Relaxed structures from a DFT study of the etch step (*O)2SnF2 + HF(g) + H2O(g) → (*O)SnF3···*OH + H2O(g) (HF adding across the Sn-O back bond, with H2O as the proton's relay; once the site has reacted with 1 HF; Sn in place of the reacting Si atom; the site also has a dative bond to *OH) on α-cristobalite SiO2(101) with 4.9 single silanols per nm²

They can include metastable forms, forms that only their symmetry keeps from distorting, and reference structures, such as a clean host or a free molecule. Many lattices were held, and may come from another functional. Learned potentials proposed many of the starting structures, and made any amorphous part.

A slab (3 F, 19 H, 64 O, 31 Si and 1 Sn atoms), relaxed in r2SCAN+rVV10 with the first 40 atoms held:
118
Lattice="12.8567 0 0 -2.0524 12.6918 0 0 0 25" pbc="T T F"
H 7.08 2.814 6
H 3.353 5.987 6
H -0.375 9.16 6
H 8.755 12.333 6
H 1.73 0.184 6.474
H 10.859 3.357 6.474
H 7.132 6.53 6.474
H 3.405 9.703 6.474
O 5.86 1.102 7.332
O 2.133 4.275 7.332
O 11.262 7.448 7.332
O 7.535 10.621 7.332
Si 6.589 2.542 7.355
Si 2.862 5.715 7.355
Si -0.866 8.888 7.355
Si 8.264 12.061 7.355
Si 2.254 0.295 7.843
O 9.267 0.518 7.774
Si 11.383 3.467 7.843
O 5.539 3.691 7.774
Si 7.656 6.64 7.843
O 1.812 6.864 7.774
Si 3.929 9.813 7.843
O 10.941 10.037 7.774
O 0 2.816 7.898
O 9.129 5.989 7.898
O 5.402 9.162 7.898
O 1.675 12.335 7.898
Si 5.232 0.017 8.345
O 2.383 1.84 8.29
Si 1.505 3.19 8.345
O 11.512 5.013 8.29
Si 10.634 6.363 8.345
O 7.785 8.186 8.29
Si 6.907 9.536 8.345
O 4.058 11.358 8.29
O 7.806 2.577 8.414
O 4.078 5.75 8.414
O 0.351 8.923 8.414
O 9.481 12.096 8.414
Si 5.373 4.898 8.842
Si 1.647 8.065 8.848
Si 10.778 11.236 8.849
Si 9.099 1.714 8.855
O 10.41 2.662 8.874
O 6.688 5.836 8.867
O 2.952 9.019 8.867
O -0.771 12.19 8.867
O 1.569 3.846 9.818
O 10.687 7 9.827
O 6.898 10.218 9.796
O 5.347 0.603 9.861
O 5.124 4.336 10.336
O 1.422 7.475 10.331
O 10.569 10.657 10.34
O 8.88 1.143 10.372
O 0.442 1.988 11.241
O 9.468 5.184 11.246
O 5.863 8.283 11.231
Si 4.814 0.294 11.348
Si 1.042 3.488 11.296
Si 10.183 6.637 11.316
Si 6.44 9.799 11.284
O 2.129 11.514 11.382
O 3.734 1.438 11.716
O 11.083 0.712 11.792
Si 9.592 1.295 11.807
O 7.258 3.847 11.777
Si 5.77 4.464 11.808
O -0.071 4.551 11.755
O 3.589 6.999 11.757
Si 2.077 7.556 11.808
O 9.114 7.728 11.819
O -0.13 10.185 11.788
Si -1.637 10.752 11.82
O 5.294 10.787 11.823
O 7.768 9.941 12.193
Si 12.59 0.998 12.303
Si 8.747 4.196 12.31
Si 5.073 7.356 12.304
O -1.535 12.287 12.322
O 9.561 2.798 12.354
O 2.261 3.544 12.356
O 5.89 5.959 12.381
O 11.418 6.668 12.351
O 2.145 9.076 12.352
Si 1.346 10.475 12.366
O 6.001 0.4 12.524
Si 3.52 2.64 12.782
O 4.831 3.598 12.818
Si -0.174 5.778 12.823
O 1.182 6.652 12.797
Si 8.94 9.009 12.793
O 10.308 9.882 12.824
O 8.864 0.301 12.957
H 6.228 1.295 13.061
H 7.504 12.537 13.47
Sn 5.169 11.634 13.577
O 12.482 1.66 13.776
O 8.813 4.827 13.802
O 5.076 8.001 13.781
O 1.248 11.138 13.848
O 6.761 2.243 14.016
H 8.485 5.722 13.951
H 4.476 8.732 13.998
H 6.08 2.907 14.192
H 3.284 1.047 14.331
H 0.416 1.922 14.257
O 3.286 2.009 14.259
O -0.354 5.245 14.336
O 8.544 8.459 14.261
F 3.798 10.395 14.252
H 2.01 10.903 14.401
F 6.69 10.852 14.522
H 11.645 4.884 14.578
H 7.86 8.972 14.71
H 6.838 1.657 14.797
F 6.885 0.04 15.153

A slab (3 F, 19 H, 64 O, 31 Si and 1 Sn atoms), relaxed in r2SCAN+rVV10 with the first 40 atoms held:
118
Lattice="12.8567 0 0 -2.0524 12.6918 0 0 0 25" pbc="T T F"
H 7.08 2.814 6
H 3.353 5.987 6
H -0.375 9.16 6
H 8.755 12.333 6
H 1.73 0.184 6.474
H 10.859 3.357 6.474
H 7.132 6.53 6.474
H 3.405 9.703 6.474
O 5.86 1.102 7.332
O 2.133 4.275 7.332
O 11.262 7.448 7.332
O 7.535 10.621 7.332
Si 6.589 2.542 7.355
Si 2.862 5.715 7.355
Si -0.866 8.888 7.355
Si 8.264 12.061 7.355
Si 2.254 0.295 7.843
O 9.267 0.518 7.774
Si 11.383 3.467 7.843
O 5.539 3.691 7.774
Si 7.656 6.64 7.843
O 1.812 6.864 7.774
Si 3.929 9.813 7.843
O 10.941 10.037 7.774
O 0 2.816 7.898
O 9.129 5.989 7.898
O 5.402 9.162 7.898
O 1.675 12.335 7.898
Si 5.232 0.017 8.345
O 2.383 1.84 8.29
Si 1.505 3.19 8.345
O 11.512 5.013 8.29
Si 10.634 6.363 8.345
O 7.785 8.186 8.29
Si 6.907 9.536 8.345
O 4.058 11.358 8.29
O 7.806 2.577 8.414
O 4.078 5.75 8.414
O 0.351 8.923 8.414
O 9.481 12.096 8.414
Si 9.102 1.72 8.836
Si 1.651 8.065 8.846
Si 10.776 11.236 8.843
O 10.411 2.669 8.868
Si 5.38 4.894 8.853
O 6.684 5.847 8.862
O 2.954 9.018 8.865
O -0.78 12.194 8.868
O 5.269 0.621 9.844
O 1.526 3.822 9.831
O 10.728 7.022 9.813
O 6.903 10.204 9.812
O 8.909 1.147 10.343
O 1.447 7.463 10.329
O 10.545 10.636 10.33
O 5.211 4.329 10.355
O 1.654 11.734 11.236
Si 4.561 0.429 11.292
Si 0.94 3.666 11.319
O 9.171 5.515 11.254
Si 10.078 6.85 11.27
O 5.563 8.525 11.285
Si 6.294 9.98 11.296
O 0.125 2.266 11.412
O 3.543 1.694 11.492
O -0.064 4.883 11.637
O 9.152 8.122 11.582
O 5.334 11.178 11.737
Si 9.513 1.527 11.775
Si 2.013 7.719 11.824
Si -1.735 10.869 11.816
Si 5.734 4.52 11.879
O 10.902 0.749 12.034
O 9.713 3.096 12.028
O 3.473 7.066 12.001
O -0.311 10.163 12.001
O 7.225 3.898 12.058
O 2.139 9.294 12.135
O -1.579 12.448 12.121
Si 8.743 4.378 12.312
O 5.845 6.08 12.287
O 7.535 9.991 12.336
Si 1.218 10.611 12.318
Si 12.454 1.084 12.352
O 2.121 3.695 12.417
O 11.215 6.794 12.412
Si 5.001 7.459 12.372
O 5.548 0.469 12.547
Si 3.415 2.752 12.713
O 4.721 3.703 12.833
Si -0.283 6.009 12.783
Si 8.832 9.166 12.761
O 8.437 1.014 12.936
O 0.985 7.003 12.853
O 10.063 10.248 12.902
Sn 4.931 12.117 13.424
H 8.188 1.646 13.631
O 8.894 4.85 13.85
O 1.305 11.163 13.838
O 5.199 8.042 13.872
O 12.475 1.438 13.956
O 3.053 2.017 14.119
H 4.756 8.878 14.101
H 9.763 5.109 14.181
O -0.588 5.346 14.235
O 8.671 8.518 14.23
F 3.951 10.61 14.249
H 9.399 11.284 14.172
H 2.15 10.958 14.273
H 3.653 1.313 14.395
H 0.492 1.568 14.35
H 7.791 8.204 14.472
F 6.591 11.421 14.46
H 11.277 0.095 14.636
H 7.777 11.73 14.591
H 0.155 5.1 14.792
O 8.881 11.877 14.774
F 6.838 0.639 14.936

A slab (3 F, 19 H, 64 O, 31 Si and 1 Sn atoms), relaxed in r2SCAN+rVV10 with the first 40 atoms held:
118
Lattice="12.8567 0 0 -2.0524 12.6918 0 0 0 25" pbc="T T F"
H 7.08 2.814 6
H 3.353 5.987 6
H -0.375 9.16 6
H 8.755 12.333 6
H 1.73 0.184 6.474
H 10.859 3.357 6.474
H 7.132 6.53 6.474
H 3.405 9.703 6.474
O 5.86 1.102 7.332
O 2.133 4.275 7.332
O 11.262 7.448 7.332
O 7.535 10.621 7.332
Si 6.589 2.542 7.355
Si 2.862 5.715 7.355
Si -0.866 8.888 7.355
Si 8.264 12.061 7.355
Si 2.254 0.295 7.843
O 9.267 0.518 7.774
Si 11.383 3.467 7.843
O 5.539 3.691 7.774
Si 7.656 6.64 7.843
O 1.812 6.864 7.774
Si 3.929 9.813 7.843
O 10.941 10.037 7.774
O 0 2.816 7.898
O 9.129 5.989 7.898
O 5.402 9.162 7.898
O 1.675 12.335 7.898
Si 5.232 0.017 8.345
O 2.383 1.84 8.29
Si 1.505 3.19 8.345
O 11.512 5.013 8.29
Si 10.634 6.363 8.345
O 7.785 8.186 8.29
Si 6.907 9.536 8.345
O 4.058 11.358 8.29
O 7.806 2.577 8.414
O 4.078 5.75 8.414
O 0.351 8.923 8.414
O 9.481 12.096 8.414
Si 9.106 1.718 8.847
Si 1.649 8.064 8.848
Si 10.776 11.238 8.838
O 10.408 2.676 8.867
Si 5.38 4.894 8.854
O 6.684 5.848 8.863
O 2.954 9.016 8.867
O -0.777 12.191 8.868
O 5.271 0.62 9.844
O 1.545 3.85 9.815
O 10.691 7.031 9.814
O 6.888 10.193 9.819
O 1.428 7.464 10.329
O 10.522 10.638 10.318
O 8.968 1.142 10.366
O 5.213 4.328 10.356
O 9.206 5.418 11.218
O 1.7 11.674 11.217
Si 4.549 0.4 11.28
O 0.137 2.191 11.258
Si 0.915 3.614 11.273
Si 10.056 6.789 11.267
O 5.578 8.474 11.286
Si 6.276 9.944 11.296
O 3.5 1.64 11.478
O -0.119 4.803 11.615
O 9.055 7.996 11.641
O 5.282 11.108 11.75
Si 9.549 1.475 11.827
Si 1.981 7.675 11.835
Si -1.729 10.851 11.796
Si 5.712 4.494 11.89
O -0.307 10.13 11.927
O 3.452 7.036 11.982
O 10.958 0.76 12.136
O 9.682 3.041 12.142
O 7.206 3.889 12.087
O -1.555 12.417 12.139
O 2.107 9.24 12.201
Si 8.731 4.347 12.333
O 5.812 6.047 12.33
O 7.533 9.98 12.326
Si 1.204 10.579 12.305
Si 12.534 1.096 12.353
O 2.074 3.642 12.398
O 11.21 6.782 12.392
Si 4.972 7.43 12.374
O 5.526 0.477 12.544
Si 3.375 2.71 12.69
Si 8.842 9.161 12.718
O 4.682 3.658 12.812
Si -0.322 5.933 12.76
O 0.963 6.906 12.837
O 8.463 0.882 12.944
O 10.094 10.175 12.857
Sn 4.864 12.076 13.417
H 8.296 1.445 13.721
O 8.901 4.935 13.833
O 1.219 11.182 13.809
O -0.083 1.634 13.867
O 5.145 8.039 13.869
H 0.847 1.661 14.149
O 2.998 1.972 14.095
H 4.676 8.861 14.089
H 9.802 5.066 14.159
O -0.688 5.254 14.192
F 3.798 10.626 14.236
H 3.553 1.224 14.346
O 8.68 8.604 14.266
H 2.051 10.986 14.274
H 7.915 8.038 14.44
H -0.137 4.535 14.513
F 6.373 11.192 14.52
H 9.215 11.467 14.808
F 6.875 0.617 14.925
H 7.522 11.188 14.927
H 8.688 10.002 15.095
O 8.554 10.979 15.324

A slab (3 F, 19 H, 64 O, 31 Si and 1 Sn atoms), relaxed in r2SCAN+rVV10 with the first 40 atoms held:
118
Lattice="12.8567 0 0 -2.0524 12.6918 0 0 0 25" pbc="T T F"
H 7.08 2.814 6
H 3.353 5.987 6
H -0.375 9.16 6
H 8.755 12.333 6
H 1.73 0.184 6.474
H 10.859 3.357 6.474
H 7.132 6.53 6.474
H 3.405 9.703 6.474
O 5.86 1.102 7.332
O 2.133 4.275 7.332
O 11.262 7.448 7.332
O 7.535 10.621 7.332
Si 6.589 2.542 7.355
Si 2.862 5.715 7.355
Si -0.866 8.888 7.355
Si 8.264 12.061 7.355
Si 2.254 0.295 7.843
O 9.267 0.518 7.774
Si 11.383 3.467 7.843
O 5.539 3.691 7.774
Si 7.656 6.64 7.843
O 1.812 6.864 7.774
Si 3.929 9.813 7.843
O 10.941 10.037 7.774
O 0 2.816 7.898
O 9.129 5.989 7.898
O 5.402 9.162 7.898
O 1.675 12.335 7.898
Si 5.232 0.017 8.345
O 2.383 1.84 8.29
Si 1.505 3.19 8.345
O 11.512 5.013 8.29
Si 10.634 6.363 8.345
O 7.785 8.186 8.29
Si 6.907 9.536 8.345
O 4.058 11.358 8.29
O 7.806 2.577 8.414
O 4.078 5.75 8.414
O 0.351 8.923 8.414
O 9.481 12.096 8.414
Si 9.106 1.719 8.847
Si 1.649 8.064 8.848
Si 10.777 11.239 8.84
O 10.407 2.676 8.867
Si 5.379 4.894 8.853
O 6.683 5.847 8.862
O 2.954 9.016 8.867
O -0.776 12.191 8.868
O 5.261 0.609 9.849
O 1.556 3.867 9.806
O 10.701 7.021 9.816
O 6.889 10.186 9.822
O 1.418 7.465 10.329
O 10.528 10.663 10.331
O 8.968 1.144 10.366
O 5.208 4.324 10.354
O 0.141 2.192 11.208
O 9.17 5.462 11.239
O 1.676 11.672 11.233
Si 4.533 0.396 11.283
Si 0.912 3.62 11.254
Si 10.056 6.812 11.27
O 5.545 8.482 11.282
Si 6.265 9.94 11.296
O 3.49 1.64 11.476
O -0.134 4.797 11.597
O 9.103 8.063 11.611
O 5.283 11.123 11.737
Si 9.548 1.498 11.822
Si 1.96 7.667 11.841
Si -1.751 10.885 11.818
Si 5.701 4.497 11.889
O 3.433 7.034 11.986
O -0.341 10.148 11.985
O 10.961 0.794 12.141
O 9.674 3.068 12.117
O 7.194 3.894 12.089
O 2.074 9.233 12.212
O -1.567 12.446 12.178
Si 12.536 1.141 12.345
Si 8.715 4.366 12.336
O 5.797 6.052 12.321
O 7.503 9.959 12.345
Si 1.185 10.579 12.329
O 2.064 3.646 12.386
O 11.203 6.775 12.4
Si 4.952 7.432 12.374
O 5.511 0.477 12.547
Si 3.362 2.715 12.684
O 4.67 3.66 12.81
Si -0.336 5.91 12.758
O 0.945 6.89 12.838
Si 8.82 9.152 12.753
O 8.467 0.898 12.943
O 10.032 10.248 12.875
Sn 4.865 12.089 13.401
H 8.321 1.449 13.733
O -0.066 1.76 13.825
O 8.882 4.92 13.848
O 1.239 11.185 13.831
O 5.126 8.035 13.868
H 0.861 1.746 14.123
O 2.977 1.978 14.089
H 4.67 8.863 14.089
H 9.255 11.293 14.128
H 9.78 5.087 14.166
O -0.691 5.199 14.176
F 3.835 10.626 14.24
H 3.518 1.219 14.339
O 8.694 8.561 14.261
H 2.076 10.981 14.283
H -0.257 4.366 14.387
H 7.916 8.023 14.453
F 6.419 11.207 14.506
H 7.543 11.383 14.653
F 6.889 0.601 14.928
O 8.702 11.462 14.929
H 8.88 10.691 15.492

A slab (3 F, 19 H, 64 O, 31 Si and 1 Sn atoms), relaxed in r2SCAN+rVV10 with the first 40 atoms held:
118
Lattice="12.8567 0 0 -2.0524 12.6918 0 0 0 25" pbc="T T F"
H 7.08 2.814 6
H 3.353 5.987 6
H -0.375 9.16 6
H 8.755 12.333 6
H 1.73 0.184 6.474
H 10.859 3.357 6.474
H 7.132 6.53 6.474
H 3.405 9.703 6.474
O 5.86 1.102 7.332
O 2.133 4.275 7.332
O 11.262 7.448 7.332
O 7.535 10.621 7.332
Si 6.589 2.542 7.355
Si 2.862 5.715 7.355
Si -0.866 8.888 7.355
Si 8.264 12.061 7.355
Si 2.254 0.295 7.843
O 9.267 0.518 7.774
Si 11.383 3.467 7.843
O 5.539 3.691 7.774
Si 7.656 6.64 7.843
O 1.812 6.864 7.774
Si 3.929 9.813 7.843
O 10.941 10.037 7.774
O 0 2.816 7.898
O 9.129 5.989 7.898
O 5.402 9.162 7.898
O 1.675 12.335 7.898
Si 5.232 0.017 8.345
O 2.383 1.84 8.29
Si 1.505 3.19 8.345
O 11.512 5.013 8.29
Si 10.634 6.363 8.345
O 7.785 8.186 8.29
Si 6.907 9.536 8.345
O 4.058 11.358 8.29
O 7.806 2.577 8.414
O 4.078 5.75 8.414
O 0.351 8.923 8.414
O 9.481 12.096 8.414
Si 9.1 1.72 8.846
Si 5.377 4.897 8.847
O 10.411 2.667 8.872
O 6.688 5.838 8.867
Si 1.647 8.065 8.85
O 2.955 9.013 8.868
Si 10.776 11.238 8.852
O -0.774 12.19 8.867
O 1.59 3.856 9.811
O 10.71 7 9.823
O 6.898 10.181 9.817
O 5.305 0.609 9.851
O 1.411 7.478 10.336
O 10.537 10.682 10.349
O 8.878 1.182 10.367
O 5.177 4.334 10.355
O 0.307 2.073 11.208
O 9.287 5.316 11.221
Si 4.695 0.307 11.32
Si 0.996 3.532 11.264
Si 10.102 6.719 11.283
O 5.72 8.328 11.257
Si 6.33 9.84 11.295
O 1.905 11.556 11.269
O 3.569 1.479 11.574
O -0.087 4.652 11.659
O 9.092 7.895 11.68
Si 9.569 1.385 11.801
Si 2 7.604 11.838
Si -1.722 10.807 11.849
O 5.213 10.886 11.753
O 11.028 0.732 11.868
Si 5.738 4.466 11.861
O 3.493 6.996 11.875
O -0.254 10.152 11.881
O 7.222 3.837 12
Si 12.552 1.06 12.313
O 9.633 2.924 12.274
Si 8.745 4.276 12.331
O 2.086 9.139 12.326
O 7.598 9.944 12.295
Si 1.248 10.524 12.338
O -1.567 12.353 12.312
O 2.179 3.557 12.374
O 5.813 5.976 12.412
O 11.278 6.675 12.39
Si 4.993 7.381 12.354
O 5.742 0.455 12.534
Si 3.456 2.629 12.688
O 4.773 3.57 12.827
Si -0.271 5.81 12.781
O 1.04 6.747 12.823
Si 8.85 9.064 12.773
O 10.157 10.016 12.861
O 8.713 0.54 12.952
Sn 4.956 11.906 13.422
H 9.297 0.054 13.57
O -0.192 1.684 13.803
O 8.918 4.892 13.828
O 5.049 8.031 13.832
O 1.216 11.21 13.813
H -0.331 2.626 13.963
H 8.608 5.793 13.992
H 4.533 8.831 14.027
H 2.919 1.07 14.23
O 3.315 1.953 14.19
O -0.503 5.077 14.216
O 8.55 8.324 14.191
F 3.759 10.581 14.274
H 2.028 11.016 14.313
F 6.474 11.221 14.458
H 5.851 3.032 14.564
H 11.473 5.175 14.592
H 7.823 8.697 14.703
H 4.63 2.179 14.992
F 6.79 0.414 15.064
H 6.164 1.505 15.167
O 5.578 2.423 15.273

A slab (3 F, 17 H, 63 O, 31 Si and 1 Sn atoms), relaxed in r2SCAN+rVV10 with the first 40 atoms held:
115
Lattice="12.8567 0 0 -2.0524 12.6918 0 0 0 25" pbc="T T F"
H 7.08 2.814 6
H 3.353 5.987 6
H -0.375 9.16 6
H 8.755 12.333 6
H 1.73 0.184 6.474
H 10.859 3.357 6.474
H 7.132 6.53 6.474
H 3.405 9.703 6.474
O 5.86 1.102 7.332
O 2.133 4.275 7.332
O 11.262 7.448 7.332
O 7.535 10.621 7.332
Si 6.589 2.542 7.355
Si 2.862 5.715 7.355
Si -0.866 8.888 7.355
Si 8.264 12.061 7.355
Si 2.254 0.295 7.843
O 9.267 0.518 7.774
Si 11.383 3.467 7.843
O 5.539 3.691 7.774
Si 7.656 6.64 7.843
O 1.812 6.864 7.774
Si 3.929 9.813 7.843
O 10.941 10.037 7.774
O 0 2.816 7.898
O 9.129 5.989 7.898
O 5.402 9.162 7.898
O 1.675 12.335 7.898
Si 5.232 0.017 8.345
O 2.383 1.84 8.29
Si 1.505 3.19 8.345
O 11.512 5.013 8.29
Si 10.634 6.363 8.345
O 7.785 8.186 8.29
Si 6.907 9.536 8.345
O 4.058 11.358 8.29
O 7.806 2.577 8.414
O 4.078 5.75 8.414
O 0.351 8.923 8.414
O 9.481 12.096 8.414
Si 9.111 1.723 8.841
O 10.408 2.675 8.862
Si 5.379 4.895 8.85
O 6.677 5.855 8.859
Si 1.646 8.062 8.855
O 2.952 9.021 8.864
Si 10.78 11.237 8.856
O -0.772 12.19 8.861
O 1.529 3.836 9.818
O 10.67 7.031 9.809
O 6.894 10.178 9.83
O 5.3 0.585 9.86
O 8.953 1.132 10.349
O 5.217 4.313 10.345
O 1.429 7.466 10.335
O 10.548 10.696 10.356
H 5.098 11.84 10.895
O -0.022 2.262 11.246
Si 4.555 0.444 11.307
Si 0.837 3.637 11.256
O 8.967 5.663 11.25
Si 9.972 6.934 11.256
O 5.365 8.62 11.324
Si 6.294 9.934 11.302
O 1.706 11.727 11.293
O 3.54 1.698 11.497
O 9.106 8.248 11.548
O -0.15 4.875 11.552
O 5.414 11.318 11.649
Si 9.453 1.645 11.806
O 9.633 3.238 11.844
Si 5.663 4.559 11.884
Si 1.898 7.699 11.871
Si 11.039 10.965 11.88
O 3.367 7.067 12.085
O -0.368 10.306 12.082
O 7.147 3.929 12.153
O 5.769 6.133 12.227
O 2.01 9.271 12.2
O -1.708 12.546 12.185
O 10.793 0.918 12.284
Si 8.68 4.477 12.301
Si 12.391 1.222 12.415
O 1.993 3.625 12.387
O 11.113 6.798 12.386
Si 4.893 7.482 12.41
O 7.399 9.934 12.439
Si 1.177 10.643 12.39
O 5.65 0.538 12.467
H 7.505 2.032 12.747
Si 3.332 2.77 12.705
Si -0.417 5.947 12.738
O 4.61 3.765 12.812
O 0.847 6.951 12.845
Si 8.799 9.217 12.818
O 8.183 1.329 12.853
O 9.986 10.303 12.903
Sn 4.925 12.331 13.617
O 8.92 4.887 13.836
O -0.154 1.881 13.866
O 5.163 8.027 13.905
O 1.332 11.226 13.891
F 4.027 10.617 14
O 3.005 2.042 14.117
H 9.812 5.104 14.14
O -0.776 5.19 14.129
H 4.788 8.893 14.136
H 0.751 1.779 14.2
O 8.689 8.43 14.214
H -0.389 4.324 14.305
H 2.164 10.983 14.323
F 6.609 11.743 14.289
H 3.658 1.445 14.5
H 7.816 8.148 14.507
F 6.331 0.627 15.133

A slab (3 F, 17 H, 63 O, 31 Si and 1 Sn atoms), relaxed in r2SCAN+rVV10 with the first 40 atoms held:
115
Lattice="12.8567 0 0 -2.0524 12.6918 0 0 0 25" pbc="T T F"
H 7.08 2.814 6
H 3.353 5.987 6
H -0.375 9.16 6
H 8.755 12.333 6
H 1.73 0.184 6.474
H 10.859 3.357 6.474
H 7.132 6.53 6.474
H 3.405 9.703 6.474
O 5.86 1.102 7.332
O 2.133 4.275 7.332
O 11.262 7.448 7.332
O 7.535 10.621 7.332
Si 6.589 2.542 7.355
Si 2.862 5.715 7.355
Si -0.866 8.888 7.355
Si 8.264 12.061 7.355
Si 2.254 0.295 7.843
O 9.267 0.518 7.774
Si 11.383 3.467 7.843
O 5.539 3.691 7.774
Si 7.656 6.64 7.843
O 1.812 6.864 7.774
Si 3.929 9.813 7.843
O 10.941 10.037 7.774
O 0 2.816 7.898
O 9.129 5.989 7.898
O 5.402 9.162 7.898
O 1.675 12.335 7.898
Si 5.232 0.017 8.345
O 2.383 1.84 8.29
Si 1.505 3.19 8.345
O 11.512 5.013 8.29
Si 10.634 6.363 8.345
O 7.785 8.186 8.29
Si 6.907 9.536 8.345
O 4.058 11.358 8.29
O 7.806 2.577 8.414
O 4.078 5.75 8.414
O 0.351 8.923 8.414
O 9.481 12.096 8.414
Si 9.111 1.723 8.841
Si 5.379 4.895 8.85
O 10.408 2.675 8.861
O 6.677 5.855 8.859
Si 1.646 8.062 8.854
O 2.952 9.021 8.864
Si 10.779 11.237 8.856
O -0.772 12.19 8.862
O 1.526 3.833 9.82
O 10.672 7.034 9.808
O 6.897 10.177 9.831
O 5.298 0.585 9.859
O 5.218 4.314 10.345
O 1.428 7.464 10.333
O 8.953 1.133 10.35
O 10.547 10.691 10.353
H 5.11 11.846 10.894
O 8.975 5.659 11.248
Si 4.556 0.447 11.309
O -0.024 2.262 11.254
Si 0.837 3.636 11.261
Si 9.974 6.934 11.254
O 5.366 8.623 11.325
Si 6.298 9.935 11.304
O 1.707 11.73 11.3
O 3.543 1.702 11.498
O 9.102 8.245 11.546
O -0.146 4.876 11.559
O 5.42 11.322 11.649
Si 9.456 1.643 11.808
O 9.638 3.236 11.85
Si 5.668 4.561 11.882
Si 1.903 7.699 11.867
Si 11.042 10.959 11.876
O 7.151 3.93 12.149
O 3.371 7.063 12.077
O -0.365 10.299 12.073
O 5.776 6.135 12.224
O 2.019 9.271 12.191
O -1.704 12.541 12.176
O 10.794 0.912 12.285
Si 8.684 4.476 12.301
Si 12.393 1.215 12.418
O 1.995 3.622 12.391
O 11.116 6.804 12.383
Si 4.895 7.482 12.408
O 7.402 9.933 12.443
Si 1.179 10.639 12.39
O 5.654 0.543 12.466
H 7.506 2.031 12.741
Si 3.338 2.773 12.707
Si -0.415 5.955 12.74
O 4.614 3.771 12.811
O 0.851 6.956 12.845
Si 8.802 9.214 12.818
O 8.185 1.33 12.853
O 9.991 10.298 12.901
Sn 4.925 12.333 13.618
O 8.917 4.892 13.835
O -0.15 1.86 13.873
O 5.157 8.025 13.905
O 1.325 11.211 13.894
F 4.03 10.617 13.996
O 3.024 2.049 14.124
H 9.808 5.112 14.143
O -0.779 5.208 14.135
H 4.784 8.893 14.133
H 0.752 1.749 14.21
O 8.698 8.425 14.214
H -0.367 4.36 14.336
H 2.157 10.977 14.33
F 6.608 11.747 14.294
H 3.703 1.493 14.525
H 7.827 8.143 14.512
F 6.32 0.63 15.129

A slab (3 F, 17 H, 63 O, 31 Si and 1 Sn atoms), relaxed in r2SCAN+rVV10 with the first 40 atoms held:
115
Lattice="12.8567 0 0 -2.0524 12.6918 0 0 0 25" pbc="T T F"
H 7.08 2.814 6
H 3.353 5.987 6
H -0.375 9.16 6
H 8.755 12.333 6
H 1.73 0.184 6.474
H 10.859 3.357 6.474
H 7.132 6.53 6.474
H 3.405 9.703 6.474
O 5.86 1.102 7.332
O 2.133 4.275 7.332
O 11.262 7.448 7.332
O 7.535 10.621 7.332
Si 6.589 2.542 7.355
Si 2.862 5.715 7.355
Si -0.866 8.888 7.355
Si 8.264 12.061 7.355
Si 2.254 0.295 7.843
O 9.267 0.518 7.774
Si 11.383 3.467 7.843
O 5.539 3.691 7.774
Si 7.656 6.64 7.843
O 1.812 6.864 7.774
Si 3.929 9.813 7.843
O 10.941 10.037 7.774
O 0 2.816 7.898
O 9.129 5.989 7.898
O 5.402 9.162 7.898
O 1.675 12.335 7.898
Si 5.232 0.017 8.345
O 2.383 1.84 8.29
Si 1.505 3.19 8.345
O 11.512 5.013 8.29
Si 10.634 6.363 8.345
O 7.785 8.186 8.29
Si 6.907 9.536 8.345
O 4.058 11.358 8.29
O 7.806 2.577 8.414
O 4.078 5.75 8.414
O 0.351 8.923 8.414
O 9.481 12.096 8.414
Si 9.105 1.717 8.846
O 10.409 2.671 8.87
Si 5.376 4.893 8.858
O 6.683 5.842 8.865
Si 1.646 8.065 8.852
O 2.954 9.017 8.868
Si 10.778 11.237 8.85
O -0.77 12.19 8.866
O 5.298 0.635 9.843
O 1.576 3.876 9.799
O 10.675 7.013 9.821
O 6.867 10.175 9.821
O 1.403 7.495 10.341
O 10.558 10.679 10.345
O 8.934 1.13 10.356
O 5.191 4.311 10.359
O 0.283 2.103 11.177
Si 4.621 0.321 11.261
Si 0.965 3.567 11.25
O 9.239 5.411 11.288
Si 10.084 6.794 11.306
Si 6.361 9.87 11.327
O 1.975 11.529 11.267
O 5.727 8.372 11.363
O 3.532 1.462 11.595
O -0.121 4.682 11.643
O 9.121 8.003 11.715
Si 9.596 1.437 11.788
O 3.494 7.005 11.85
Si 2 7.602 11.843
Si -1.685 10.843 11.836
O 5.287 10.98 11.806
Si 5.725 4.42 11.888
O -0.216 10.184 11.876
O 11.031 0.753 11.974
O 7.226 3.817 12.013
O 9.695 2.997 12.135
O -1.501 12.403 12.235
Si 12.579 1.086 12.308
O 2.165 3.614 12.34
Si 8.738 4.3 12.344
O 7.64 10.038 12.293
O 5.764 5.937 12.416
O 11.293 6.747 12.375
Si 4.981 7.358 12.395
O 2.104 9.135 12.352
Si 1.281 10.521 12.353
O 5.761 0.436 12.484
Si 3.376 2.626 12.725
O 4.776 3.445 12.797
Si -0.294 5.836 12.774
O 1.035 6.754 12.827
Si 8.885 9.163 12.823
O 8.583 0.782 12.948
H 5.841 1.296 12.931
O 10.202 10.108 12.882
Sn 5.19 11.823 13.571
H 8.535 1.307 13.766
O -0.144 1.795 13.768
O 1.28 11.261 13.8
O 8.797 4.792 13.876
O 4.984 7.957 13.894
O 2.969 1.925 14.135
H 4.473 8.755 14.093
H 0.731 1.739 14.18
H 9.617 5.15 14.239
O -0.651 5.158 14.203
H 3.227 1.005 14.278
H -0.388 4.241 14.341
O 8.588 8.514 14.265
F 3.806 10.615 14.279
H 2.082 11.056 14.313
F 6.589 11.051 14.644
F 6.855 0.585 14.806
H 7.867 8.907 14.77
